Relaxed crystal structures

GaSe (Pnnm), relaxed in vdW-DF-cx:
{"group": "Pnnm", "cell": {"a": 4.574, "b": 10.147, "c": 3.858}, "sites": [["Ga", "4g", 0.1067, 0.1138, 0], ["Se", "4g", 0.947, 0.3477, 0]]}

GaSe (I-4), relaxed in vdW-DF-cx:
{"group": "I-4", "cell": {"a": 7.522, "c": 6.402}, "sites": [["Ga", "8g", 0.3426, 0.9371, 0.4696], ["Se", "8g", 0.159, 0.1421, 0.2482]]}

GaSe (Pmn21), relaxed in vdW-DF-cx:
{"group": "Pmn2_1", "cell": {"a": 3.82, "b": 8.77, "c": 5.791}, "sites": [["Ga", "2a", 0, 0.3953, 0.097], ["Ga", "2a", 0, 0.1309, 0.9523], ["Se", "2a", 0, 0.4318, 0.525], ["Se", "2a", 0, 0.8922, 0.1785]]}

GaSe (Pa-3), relaxed in vdW-DF-cx:
{"group": "Pa-3", "cell": {"a": 7.122}, "sites": [["Ga", "8c", 0.1049, 0.1049, 0.1049], ["Se", "8c", 0.3277, 0.3277, 0.3277]]}

GaSe (C2/m), relaxed in vdW-DF-cx:
{"group": "C2/m", "cell": {"a": 10.415, "b": 3.817, "c": 4.956, "beta": 107.63}, "sites": [["Ga", "4i", 0.1095, 0, 0.9513], ["Se", "4i", 0.3367, 0, 0.3215]]}

GaSe (P21/c), relaxed in vdW-DF-cx:
{"group": "P2_1/c", "cell": {"a": 5.681, "b": 5.972, "c": 5.946, "beta": 117.04}, "sites": [["Ga", "4e", 0.7249, 0.9385, 0.037], ["Se", "4e", 0.1921, 0.0307, 0.342]]}

GaSe (Pbca), relaxed in vdW-DF-cx:
{"group": "Pbca", "cell": {"a": 10.113, "b": 5.992, "c": 5.976}, "sites": [["Ga", "8c", 0.1144, 0.9391, 0.9481], ["Se", "8c", 0.1524, 0.9658, 0.5335]]}

GaSe (P42/ncm), relaxed in r2SCAN+rVV10:
{"group": "P4_2/ncm", "origin": 2, "cell": {"a": 6.052, "c": 10.045}, "sites": [["Ga", "8i", 0.0553, 0.0553, 0.1156], ["Se", "8i", 0.0339, 0.0339, 0.653]]}

GaSe (C2/c), relaxed in vdW-DF-cx:
{"group": "C2/c", "cell": {"a": 10.207, "b": 5.784, "c": 5.895, "beta": 94.17}, "sites": [["Ga", "8f", 0.1394, 0.1773, 0.9236], ["Se", "8f", 0.0967, 0.2497, 0.5023]]}

GaSe (Iba2), relaxed in r2SCAN+rVV10:
{"group": "Iba2", "cell": {"a": 12.231, "b": 6.035, "c": 10.018}, "sites": [["Ga", "8c", 0.0977, 0.1933, 0.114], ["Ga", "8c", 0.1566, 0.3001, 0.8836], ["Se", "8c", 0.1044, 0.7826, 0.1525], ["Se", "8c", 0.1476, 0.7084, 0.8437]]}

GaSe (C2), relaxed in vdW-DF-cx:
{"group": "C2", "cell": {"a": 12.507, "b": 5.58, "c": 11.866, "beta": 108.9}, "sites": [["Ga", "2a", 0, 0, 0], ["Ga", "4c", 0.3343, -0.0089, 0.1126], ["Ga", "4c", -0.002, -0.0062, 0.3422], ["Ga", "4c", 0.3352, 0.0046, 0.4457], ["Ga", "2b", 0, 0.2611, 0.5], ["Se", "4c", 0.6653, 0.2257, 0.0658], ["Se", "4c", 0.0098, 0.2565, 0.1685], ["Se", "4c", 0.3153, 0.2645, 0.2622], ["Se", "4c", 0.6679, 0.2405, 0.3752]]}

GaSe (Iba2), relaxed in vdW-DF-cx:
{"group": "Iba2", "cell": {"a": 11.883, "b": 5.94, "c": 10.17}, "sites": [["Ga", "8c", 0.0994, 0.198, 0.114], ["Ga", "8c", 0.155, 0.302, 0.8836], ["Se", "8c", 0.1116, 0.7755, 0.1493], ["Se", "8c", 0.1392, 0.7206, 0.8484]]}
